Relaxed surfaces of Ti7B12In2 (R-3m)

Miller indices refer to the conventional cell with roughly a = 3.0 Å, c = 80.3 Å. A slab's termination, or an adsorbate's site, needn't be the most stable one. Unless it was free, the lattice is the bulk crystal's, which may come from another functional.

A (0001) slab (12 B, 2 In and 7 Ti atoms), relaxed in r2SCAN:
21
Lattice="3.0457 0 0 -1.5228 2.6376 0 0 0 38.6218" pbc="T T F"
In 0 0 7.319
Ti 1.523 0.879 9.741
B 0 0 11.271
B 0 1.758 11.266
Ti 1.523 0.879 12.882
B 0 0 14.493
B 0 1.758 14.493
Ti 1.523 0.879 16.104
B 0 0 17.705
B 0 1.758 17.706
Ti 1.523 0.879 19.311
B 0 0 20.916
B 0 1.758 20.917
Ti 1.523 0.879 22.518
B 0 0 24.129
B 0 1.758 24.129
Ti 1.523 0.879 25.74
B 0 0 27.356
B 0 1.758 27.351
Ti 1.523 0.879 28.881
In 0 1.758 31.303

A (1 0 -1 16) slab (60 B, 10 In and 35 Ti atoms), relaxed in r2SCAN with the first 57 atoms held:
105
Lattice="3.0457 0 0 0 30.2521 0 0 0 29.1421" pbc="T T F"
In 0 1.674 11.571
B 0 20.619 11.551
Ti 1.523 22.458 11.579
B 0 24.302 11.603
Ti 0 4.6 12.02
B 1.523 6.368 12.085
B 1.523 13.703 12.205
Ti 0 15.534 12.236
B 1.523 17.366 12.267
B 1.523 24.7 12.387
Ti 0 26.468 12.452
B 0 6.767 12.869
Ti 1.523 8.61 12.893
B 0 10.449 12.921
In 0 29.394 12.901
B 0 17.774 13.046
Ti 1.523 19.602 13.079
B 0 21.439 13.107
B 1.523 10.856 13.7
Ti 0 12.693 13.728
B 1.523 14.521 13.761
In 1.523 2.901 13.906
B 1.523 21.846 13.886
Ti 0 23.685 13.914
B 1.523 25.528 13.938
Ti 1.523 5.827 14.355
B 0 7.595 14.42
B 0 14.929 14.54
Ti 1.523 16.761 14.571
B 0 18.592 14.602
B 0 25.927 14.722
Ti 1.523 27.695 14.787
In 1.523 0.368 15.236
B 1.523 7.993 15.204
Ti 0 9.837 15.228
B 1.523 11.676 15.256
B 1.523 19.001 15.381
Ti 0 20.828 15.414
B 1.523 22.666 15.442
B 0 12.082 16.035
Ti 1.523 13.92 16.063
B 0 15.747 16.096
In 0 4.127 16.241
B 0 23.072 16.221
Ti 1.523 24.911 16.249
B 0 26.755 16.273
Ti 0 7.053 16.69
B 1.523 8.821 16.755
B 1.523 16.156 16.875
Ti 0 17.987 16.906
B 1.523 19.819 16.937
B 1.523 27.153 17.057
Ti 0 28.921 17.122
B 0 9.22 17.539
In 0 1.595 17.571
Ti 1.523 11.063 17.564
B 0 12.902 17.591
Ti 0 2.393 7.312
B 1.523 3.935 7.485
B 0 4.437 8.129
Ti 1.523 6.262 8.29
B 0 7.953 8.347
In 1.523 0.309 8.704
B 1.523 8.462 8.94
Ti 0 10.303 9.124
B 1.523 11.989 9.189
Ti 1.523 3.394 9.682
B 0 5.186 9.738
B 0 12.508 9.779
Ti 1.523 14.352 9.952
B 0 16.051 10.009
In 1.523 28.134 10.369
B 1.523 5.574 10.526
Ti 0 7.411 10.608
B 1.523 9.257 10.573
B 1.523 16.573 10.61
Ti 0 18.422 10.8
B 1.523 20.111 10.885
B 0 9.657 11.359
Ti 1.523 11.479 11.438
B 0 13.309 11.41
B 0 20.213 17.732
Ti 1.523 22.043 17.704
B 0 23.865 17.783
B 1.523 13.41 18.257
Ti 0 15.099 18.342
B 1.523 16.949 18.532
Ti 0 26.111 18.534
B 1.523 24.265 18.569
B 1.523 27.947 18.616
In 1.523 5.388 18.773
B 0 17.47 19.133
Ti 1.523 19.169 19.19
B 0 21.014 19.363
B 0 28.335 19.404
Ti 1.523 30.128 19.46
B 1.523 21.532 19.953
Ti 0 23.218 20.018
B 1.523 25.06 20.202
In 1.523 2.96 20.438
B 0 25.568 20.795
Ti 1.523 27.26 20.852
B 0 29.084 21.013
B 1.523 29.587 21.657
Ti 0 0.877 21.83

A (0 1 -1 14) slab (60 B, 10 In and 35 Ti atoms), relaxed in r2SCAN with the first 37 atoms held:
105
Lattice="3.0457 0 0 0 29.4756 0 0 0 26.7146" pbc="T T F"
Ti 1.523 25.41 11.251
B 0 23.577 11.377
In 1.523 5.023 11.558
B 1.523 9.305 11.591
Ti 0 7.554 11.754
B 0 16.266 11.887
Ti 1.523 14.444 12.017
B 0 12.613 12.143
B 1.523 23.208 12.175
Ti 0 21.377 12.301
B 1.523 19.554 12.431
Ti 1.523 28.267 12.564
B 0 26.516 12.727
In 0 1.322 12.76
B 1.523 12.243 12.941
Ti 0 10.411 13.066
B 1.523 8.581 13.193
B 0 19.186 13.229
Ti 1.523 17.36 13.357
B 0 15.533 13.485
B 1.523 26.138 13.521
Ti 0 24.309 13.648
B 1.523 22.476 13.773
In 0 3.921 13.955
B 0 8.204 13.987
Ti 1.523 6.452 14.15
B 1.523 15.165 14.284
Ti 0 13.342 14.414
B 1.523 11.511 14.54
B 0 22.107 14.571
Ti 1.523 20.275 14.697
B 0 18.453 14.827
Ti 0 27.165 14.961
B 1.523 25.414 15.124
In 1.523 0.221 15.157
B 0 11.142 15.338
Ti 1.523 9.309 15.463
In 0 3.478 7.614
B 0 14.623 7.599
Ti 0 23.444 7.647
Ti 1.523 0.862 7.732
B 1.523 21.812 7.738
B 0 28.771 8.006
B 1.523 14.395 8.053
Ti 0 12.485 8.353
B 0 21.336 8.368
B 1.523 10.81 8.509
Ti 1.523 19.515 8.633
In 0 6.211 8.682
B 1.523 28.285 8.653
B 0 17.825 8.781
Ti 0 26.494 8.923
B 1.523 24.662 8.964
B 0 10.348 9.113
Ti 1.523 8.646 9.402
B 1.523 17.383 9.442
Ti 0 15.557 9.633
B 1.523 13.689 9.728
B 0 24.297 9.769
B 0 20.627 10.029
Ti 1.523 22.481 9.951
In 1.523 2.469 10.211
Ti 0 29.374 10.17
B 1.523 27.626 10.328
B 0 13.325 10.541
Ti 1.523 11.5 10.72
B 0 9.67 10.8
B 1.523 20.275 10.833
Ti 0 18.46 11.008
B 1.523 16.645 11.088
B 0 27.234 11.116
B 0 7.486 15.599
B 1.523 18.074 15.626
Ti 0 16.259 15.707
B 1.523 14.445 15.881
B 0 25.049 15.914
Ti 1.523 23.219 15.995
B 0 21.395 16.174
B 1.523 7.093 16.386
In 1.523 2.775 16.503
Ti 0 5.345 16.545
B 0 14.093 16.686
Ti 1.523 12.238 16.764
B 0 10.422 16.946
B 1.523 21.03 16.987
Ti 0 19.162 17.081
B 1.523 17.337 17.273
Ti 1.523 26.073 17.313
B 0 24.372 17.602
Ti 0 8.225 17.792
B 1.523 10.057 17.751
B 0 16.894 17.933
In 0 28.509 18.032
B 1.523 6.435 18.062
Ti 1.523 15.204 18.081
B 1.523 23.909 18.205
B 0 13.383 18.347
Ti 0 22.235 18.361
B 0 5.948 18.709
B 1.523 20.324 18.661
Ti 1.523 4.381 18.983
B 1.523 12.907 18.977
In 0 1.766 19.101
Ti 0 11.275 19.067
B 0 20.096 19.116

A (0 1 -1 14) slab (60 B, 10 In and 35 Ti atoms), relaxed in r2SCAN with the first 37 atoms held:
105
Lattice="3.0457 0 0 0 29.4756 0 0 0 26.9667" pbc="T T F"
Ti 0 19.903 11.378
B 1.523 18.07 11.503
B 0 3.798 11.717
In 0 28.991 11.684
Ti 1.523 2.047 11.88
B 1.523 10.759 12.013
Ti 0 8.936 12.143
B 1.523 7.105 12.269
B 0 17.701 12.301
Ti 1.523 15.87 12.427
B 0 14.047 12.557
Ti 0 22.759 12.69
B 1.523 21.008 12.853
In 1.523 25.29 12.886
B 0 6.736 13.067
Ti 1.523 4.903 13.193
B 0 3.074 13.319
B 1.523 13.679 13.355
Ti 0 11.852 13.483
B 1.523 10.026 13.611
B 0 20.63 13.647
Ti 1.523 18.801 13.774
B 0 16.969 13.9
B 1.523 2.696 14.113
In 1.523 27.89 14.081
Ti 0 0.945 14.276
B 0 9.658 14.41
Ti 1.523 7.835 14.54
B 0 6.004 14.666
B 1.523 16.599 14.697
Ti 0 14.768 14.823
B 1.523 12.946 14.953
Ti 1.523 21.658 15.087
B 0 19.907 15.25
In 0 24.189 15.283
B 1.523 5.635 15.464
Ti 0 3.802 15.589
Ti 0 10.969 7.487
B 1.523 9.336 7.573
In 1.523 27.466 7.743
Ti 0 24.844 7.858
B 0 16.059 8.015
B 1.523 23.302 8.147
B 0 8.865 8.202
Ti 1.523 7.063 8.478
B 1.523 15.834 8.482
B 0 5.361 8.622
In 1.523 0.728 8.81
B 1.523 12.165 8.809
Ti 0 13.953 8.766
B 0 22.8 8.787
Ti 1.523 20.951 9.033
B 1.523 4.88 9.226
B 0 19.248 9.168
Ti 0 3.173 9.513
B 0 11.806 9.615
Ti 1.523 10.007 9.797
B 1.523 18.815 9.841
B 0 8.166 9.87
Ti 0 16.989 10.032
B 1.523 15.134 10.147
Ti 1.523 23.866 10.313
In 0 26.44 10.337
B 0 22.099 10.436
B 1.523 7.812 10.673
Ti 0 5.999 10.845
B 1.523 4.174 10.921
B 0 14.765 10.95
Ti 1.523 12.929 11.086
B 0 11.117 11.234
B 1.523 21.721 11.24
B 1.523 1.984 15.727
B 0 12.588 15.732
Ti 1.523 10.775 15.88
B 0 8.939 16.017
B 1.523 19.531 16.046
Ti 0 17.705 16.121
B 1.523 15.892 16.294
B 0 1.606 16.531
In 0 26.74 16.63
Ti 1.523 29.315 16.654
B 1.523 8.571 16.819
Ti 0 6.716 16.934
B 1.523 4.89 17.126
B 0 15.539 17.097
Ti 1.523 13.697 17.17
B 0 11.899 17.352
Ti 0 20.531 17.454
B 1.523 18.825 17.741
B 0 4.457 17.799
Ti 1.523 2.754 17.934
B 0 0.905 18.18
Ti 0 9.751 18.2
B 1.523 11.539 18.157
In 1.523 22.977 18.157
B 0 18.343 18.345
B 1.523 7.871 18.485
Ti 1.523 16.642 18.488
B 1.523 0.403 18.82
B 0 14.84 18.765
B 0 7.646 18.951
Ti 0 28.337 19.109
In 1.523 25.715 19.224
B 1.523 14.368 19.393
Ti 0 12.735 19.479

A (0 1 -1 11) slab (60 B, 10 In and 35 Ti atoms), relaxed in r2SCAN with the first 51 atoms held:
105
Lattice="3.0457 0 0 1.5228 28.4752 0 0 0 29.0223" pbc="T T F"
Ti 3.046 1.843 11.712
In 1.523 4.382 11.693
B 1.523 25.245 11.749
B 1.523 0.112 12.021
B 3.046 18.304 12.047
Ti 3.046 23.431 12.029
B 1.523 11.342 12.337
Ti 1.523 16.499 12.33
B 1.523 21.626 12.312
Ti 3.046 9.611 12.647
B 3.046 14.685 12.609
In 1.523 7.073 12.665
B 1.523 28.278 12.844
B 3.046 21.326 13.138
Ti 3.046 26.466 13.125
B 1.523 14.384 13.436
Ti 1.523 19.517 13.42
B 1.523 24.65 13.404
Ti 3.046 12.568 13.715
B 3.046 17.707 13.701
B 1.523 10.756 13.995
Ti 1.523 0.948 14.192
In 3.046 3.486 14.174
B 3.046 24.349 14.23
B 1.523 17.408 14.528
Ti 1.523 22.535 14.51
B 1.523 27.691 14.502
B 3.046 10.446 14.818
Ti 3.046 15.603 14.811
B 3.046 20.73 14.792
In 3.046 6.177 15.146
Ti 1.523 8.715 15.128
B 1.523 13.789 15.09
B 3.046 27.382 15.325
B 1.523 20.431 15.619
Ti 1.523 25.57 15.605
B 3.046 13.488 15.916
Ti 3.046 18.621 15.9
B 3.046 23.754 15.885
Ti 1.523 11.672 16.196
B 1.523 16.811 16.182
B 3.046 9.86 16.476
Ti 3.046 0.052 16.673
In 1.523 2.59 16.655
B 1.523 23.453 16.711
B 3.046 16.512 17.009
Ti 3.046 21.639 16.99
B 3.046 26.796 16.983
B 1.523 9.551 17.299
Ti 1.523 14.707 17.291
B 1.523 19.834 17.273
Ti 1.523 18.139 7.516
B 1.523 23.276 7.644
B 3.046 16.52 7.741
B 3.046 23.108 8.131
B 1.523 16.102 8.407
Ti 1.523 21.248 8.54
B 3.046 19.445 8.73
Ti 3.046 14.329 8.836
In 3.046 5.222 8.994
B 1.523 12.644 9.12
Ti 1.523 2.626 9.245
B 3.046 1.073 9.61
B 1.523 19.159 9.564
Ti 1.523 24.282 9.629
In 3.046 8.047 9.742
B 3.046 12.216 9.762
B 3.046 22.502 9.834
Ti 3.046 17.373 9.899
B 1.523 15.543 10.129
Ti 1.523 10.543 10.192
B 1.523 0.636 10.292
B 1.523 22.204 10.66
Ti 1.523 27.361 10.718
Ti 3.046 20.387 10.944
B 3.046 25.55 10.924
B 3.046 15.258 10.958
B 1.523 18.597 11.239
Ti 1.523 13.465 11.283
B 3.046 11.652 11.513
Ti 3.046 7.807 17.588
B 3.046 12.885 17.63
In 1.523 5.245 17.785
B 1.523 26.498 17.804
Ti 3.046 24.686 18.035
B 3.046 19.544 18.098
B 1.523 12.509 18.34
Ti 1.523 17.781 18.297
B 1.523 22.883 18.358
Ti 3.046 10.823 18.612
B 3.046 15.953 18.736
B 1.523 9.003 19.01
Ti 3.046 27.621 19.12
B 1.523 15.757 19.226
B 3.046 22.595 19.195
Ti 1.523 20.806 19.383
B 1.523 25.951 19.549
In 3.046 1.638 19.618
B 3.046 8.559 19.693
Ti 1.523 7.051 20.119
B 3.046 25.548 20.188
In 3.046 4.452 20.46
Ti 1.523 23.871 20.483
B 3.046 21.983 20.907
B 1.523 21.819 21.383

A (01-18) slab (48 B, 8 In and 28 Ti atoms), relaxed in r2SCAN with the first 42 atoms held:
84
Lattice="3.0457 0 0 0 27.6907 0 0 0 28.2035" pbc="T T F"
B 0 14.997 11.633
B 0 21.67 11.568
Ti 0 2.205 11.91
Ti 1.523 19.897 12.011
B 1.523 0.421 12.35
B 0 24.778 12.384
In 1.523 7.772 12.463
B 1.523 14.762 12.481
B 0 18.115 12.452
Ti 0 5.245 12.708
Ti 1.523 23.001 12.826
Ti 0 13.066 12.944
B 0 0.196 13.2
B 1.523 3.549 13.172
In 1.523 10.539 13.19
B 1.523 17.89 13.302
B 0 21.224 13.269
Ti 1.523 26.105 13.641
Ti 0 16.107 13.743
B 0 3.314 14.019
B 1.523 21 14.119
B 0 24.332 14.085
B 1.523 14.327 14.184
Ti 1.523 1.535 14.461
Ti 0 19.227 14.562
B 1.523 24.108 14.935
B 0 27.442 14.902
In 0 7.102 15.014
B 0 14.092 15.032
B 1.523 17.445 15.003
Ti 1.523 4.575 15.259
Ti 0 22.331 15.377
Ti 1.523 12.396 15.495
B 0 2.879 15.723
In 0 9.869 15.741
B 1.523 20.554 15.82
B 1.523 27.216 15.751
B 0 17.22 15.853
Ti 0 25.435 16.192
Ti 1.523 15.437 16.294
B 1.523 2.644 16.57
B 1.523 23.662 16.636
B 0 19.334 7.653
B 1.523 19.208 8.141
Ti 0 17.364 8.733
B 1.523 15.726 9.177
B 0 25.591 9.283
Ti 0 20.515 9.552
In 0 8.362 9.672
B 0 15.378 9.848
B 1.523 25.458 9.783
B 1.523 18.753 9.902
Ti 1.523 5.819 10.176
In 0 11.236 10.175
Ti 1.523 13.755 10.426
Ti 0 23.652 10.359
B 0 4.304 10.68
B 1.523 21.892 10.717
B 0 18.538 10.761
Ti 1.523 16.774 11.245
Ti 0 26.752 11.172
B 1.523 3.927 11.398
B 1.523 25 11.534
B 0 20.332 16.67
B 0 13.714 16.805
Ti 0 0.867 16.958
Ti 1.523 18.579 17.031
B 1.523 26.794 17.443
B 1.523 13.337 17.523
B 0 23.44 17.486
Ti 0 3.886 17.777
Ti 1.523 21.679 17.845
In 1.523 6.405 18.028
Ti 0 11.823 18.028
B 0 26.579 18.302
B 1.523 2.263 18.356
B 0 19.874 18.421
In 1.523 9.279 18.532
Ti 1.523 24.817 18.652
B 1.523 19.741 18.921
B 0 1.915 19.027
Ti 1.523 0.277 19.47
B 0 26.124 20.062
B 1.523 25.997 20.551

A (01-15) slab (48 B, 8 In and 28 Ti atoms), relaxed in r2SCAN with the first 37 atoms held:
84
Lattice="3.0457 0 0 1.5228 27.1409 0 0 0 28.0625" pbc="T T F"
Ti 3.046 21.838 11.949
B 1.523 26.732 11.861
B 1.523 6.099 12.038
B 1.523 16.924 12.033
B 3.046 2.763 12.382
Ti 3.046 25.005 12.469
B 1.523 20.106 12.556
B 3.046 5.945 12.904
B 3.046 16.77 12.899
Ti 1.523 1.031 12.988
B 1.523 23.277 13.076
B 3.046 19.961 13.423
Ti 1.523 4.214 13.511
In 3.046 9.809 13.538
Ti 1.523 15.125 13.52
B 1.523 26.448 13.597
B 3.046 23.134 13.944
Ti 1.523 7.317 14.02
In 3.046 12.632 14.002
Ti 1.523 18.227 14.029
B 3.046 2.481 14.117
B 3.046 26.305 14.464
B 3.046 5.671 14.641
B 3.046 16.497 14.636
Ti 1.523 21.411 14.552
B 1.523 2.336 14.985
Ti 1.523 24.578 15.072
B 3.046 19.679 15.158
B 1.523 5.517 15.507
B 1.523 16.343 15.502
Ti 3.046 0.603 15.591
B 3.046 22.85 15.679
B 1.523 19.534 16.026
Ti 3.046 3.787 16.114
In 1.523 9.382 16.141
Ti 3.046 14.697 16.123
B 3.046 26.021 16.199
B 1.523 20.865 7.661
B 3.046 20.788 8.159
B 3.046 0.123 8.697
Ti 1.523 19.008 8.923
B 1.523 0.035 9.211
Ti 1.523 22.221 9.436
B 3.046 17.42 9.523
Ti 1.523 25.432 9.947
B 3.046 20.501 9.956
B 1.523 17.138 10.22
Ti 3.046 1.444 10.463
B 3.046 23.706 10.463
In 1.523 10.154 10.71
B 1.523 20.369 10.832
In 1.523 13.055 10.926
Ti 3.046 15.575 10.951
B 3.046 26.877 10.997
Ti 3.046 4.634 11.072
B 1.523 23.563 11.323
B 1.523 2.937 11.511
Ti 3.046 7.737 11.488
Ti 3.046 18.658 11.483
Ti 3.046 17.791 16.55
B 1.523 22.705 16.545
Ti 3.046 6.908 16.62
B 1.523 2.049 16.725
In 1.523 12.203 16.792
Ti 3.046 20.996 17.071
B 1.523 25.874 17.059
B 1.523 5.255 17.238
B 1.523 16.146 17.289
B 3.046 1.895 17.592
Ti 3.046 24.156 17.586
B 3.046 15.858 18.038
Ti 1.523 0.175 18.1
B 3.046 5.14 18.111
B 1.523 22.413 18.331
Ti 1.523 3.382 18.69
Ti 1.523 14.435 18.744
B 3.046 22.327 18.842
Ti 1.523 6.594 19.123
In 3.046 9.114 19.236
B 3.046 1.545 19.368
In 3.046 12.001 19.597
B 1.523 1.515 19.893
B 3.046 4.939 19.906
B 1.523 4.793 20.403

A (0 1 -1 11) slab (60 B, 10 In and 35 Ti atoms), relaxed in r2SCAN with the first 49 atoms held:
105
Lattice="3.0457 0 0 1.5228 28.4752 0 0 0 28.7901" pbc="T T F"
Ti 3.046 19.735 11.517
B 1.523 17.923 11.797
B 1.523 3.041 12.032
Ti 1.523 8.114 11.994
In 3.046 10.653 11.976
Ti 3.046 1.227 12.312
B 3.046 6.383 12.304
B 1.523 24.575 12.33
B 3.046 17.613 12.62
Ti 3.046 22.769 12.613
B 3.046 27.897 12.595
In 3.046 13.343 12.948
Ti 1.523 15.882 12.93
B 1.523 20.955 12.892
B 1.523 6.073 13.127
Ti 3.046 4.261 13.407
B 1.523 27.597 13.421
B 1.523 2.446 13.687
B 3.046 20.654 13.718
Ti 3.046 25.788 13.703
Ti 1.523 18.839 13.998
B 1.523 23.978 13.984
B 3.046 17.027 14.278
B 3.046 2.145 14.513
Ti 3.046 7.218 14.475
In 1.523 9.757 14.457
Ti 1.523 0.331 14.792
B 1.523 5.487 14.785
B 3.046 23.679 14.811
B 1.523 16.717 15.101
Ti 1.523 21.874 15.093
B 1.523 27.001 15.075
In 1.523 12.448 15.429
Ti 3.046 14.986 15.411
B 3.046 20.06 15.373
B 3.046 5.177 15.608
Ti 1.523 3.365 15.888
B 3.046 26.701 15.902
B 3.046 1.55 16.167
B 1.523 19.759 16.199
Ti 1.523 24.892 16.183
Ti 3.046 17.943 16.478
B 3.046 23.082 16.465
B 1.523 16.131 16.759
In 3.046 8.861 16.938
B 1.523 1.249 16.994
Ti 1.523 6.323 16.956
B 3.046 4.591 17.266
Ti 1.523 27.91 17.273
Ti 3.046 2.889 7.503
B 1.523 1.27 7.724
B 3.046 0.843 8.389
Ti 3.046 5.968 8.595
B 1.523 4.213 8.727
Ti 3.046 27.528 8.813
B 1.523 25.861 9.1
In 1.523 11.441 9.233
B 3.046 3.902 9.562
Ti 3.046 8.953 9.571
B 3.046 18.647 9.597
B 1.523 7.245 9.807
B 3.046 25.424 9.754
Ti 1.523 2.111 9.883
In 1.523 14.23 9.964
B 3.046 0.278 10.108
B 1.523 18.454 10.073
Ti 1.523 23.625 10.191
Ti 3.046 16.659 10.529
B 3.046 21.949 10.475
B 3.046 6.948 10.646
Ti 1.523 5.142 10.933
B 3.046 28.468 10.939
B 3.046 3.334 11.229
B 1.523 21.563 11.184
Ti 1.523 26.677 11.263
B 3.046 24.859 11.488
B 1.523 22.801 17.304
Ti 3.046 20.985 17.528
B 3.046 15.816 17.568
B 3.046 26.099 17.617
B 1.523 19.194 17.852
Ti 1.523 14.086 17.97
B 1.523 4.328 18.104
In 3.046 11.498 18.082
Ti 3.046 2.523 18.341
B 1.523 25.709 18.324
Ti 3.046 24.037 18.603
B 1.523 0.631 18.701
B 3.046 18.911 18.682
Ti 1.523 17.073 18.913
B 1.523 22.235 19.029
B 3.046 0.482 19.224
Ti 3.046 5.596 19.349
B 3.046 15.301 19.26
B 3.046 21.798 19.685
B 1.523 3.823 19.83
In 1.523 8.014 20.005
Ti 1.523 20.146 19.982
B 1.523 15.012 20.104
B 3.046 3.588 20.289
Ti 3.046 13.309 20.379
B 3.046 18.358 20.402
In 1.523 10.811 20.796
B 1.523 17.943 21.069
Ti 3.046 16.322 21.307
